Relaxed point defects in Sr6Si2O (P21/c)

Each is one defect in a periodic cell, named by the atoms that it adds and removes. Nearby atoms may have rearranged, and its site needn't be the most stable one. Unless it was free, the lattice is the bulk crystal's, which may come from another functional.

One interstitial Mg atom (MgO6Si12Sr36, charge +1, atomic moments summing to 0.3 μB), relaxed in r2SCAN:
55
Lattice="7.2016 7.6321 -0.006 7.2377 0 10.3117 7.1655 -7.6321 -10.3237" pbc="T T T"
Sr 13.802 0.585 -8.004
Si 7.34 -4.117 -7.755
Mg 13.202 -2.435 -7.781
Si 10.812 -0.75 -7.752
Sr 10.666 -4.136 -7.665
Sr 9.487 1.498 -5.704
Sr 8.628 -2.365 -5.543
Sr 9.355 -6.216 -5.447
O 10.783 3.795 -5.181
O 10.634 -3.953 -5.134
Sr 12.87 -5.242 -4.843
Sr 12.082 -1.594 -4.693
Sr 12.853 2.418 -4.636
Sr 10.103 -4.07 -2.676
Si 14.266 -3.297 -2.731
Sr 10.124 3.618 -2.67
Si 7.032 -3.261 -2.602
Si 18.01 0.435 -2.607
Si 10.952 0.515 -2.607
Sr 14.938 -0.23 -2.496
Sr 7.841 -0.128 -2.503
Sr 13.049 -5.344 -0.745
Sr 5.112 -1.404 -0.559
Sr 12.262 -1.439 -0.516
Sr 19.545 -1.37 -0.541
Sr 13.073 2.249 -0.504
Sr 5.884 2.273 -0.421
O 14.401 -7.417 -0.228
O 14.405 -0.056 -0.004
O 7.228 -0.027 -0.032
Sr 2.151 1.349 0.191
Sr 8.567 -2.302 0.442
Sr 15.763 -2.232 0.359
Sr 16.583 1.333 0.491
Sr 9.35 1.386 0.47
Sr 8.569 5.41 0.453
Si 10.637 -0.565 2.545
Sr 6.63 0.051 2.478
Sr 13.707 0.109 2.477
Si 14.594 3.209 2.519
Sr 11.461 -3.6 2.613
Si 3.471 -0.349 2.558
Si 7.449 3.049 2.612
Sr 11.529 4.049 2.631
Sr 8.721 -2.47 4.614
Sr 8.753 5.229 4.608
Sr 9.517 1.53 4.654
O 10.882 3.831 5.109
Sr 12.141 -1.556 5.618
Sr 12.98 2.382 5.633
Sr 12.17 6.08 5.633
Sr 10.23 3.691 7.596
Sr 7.898 -0.212 7.683
Si 10.998 0.549 7.692
Si 14.296 4.328 7.74
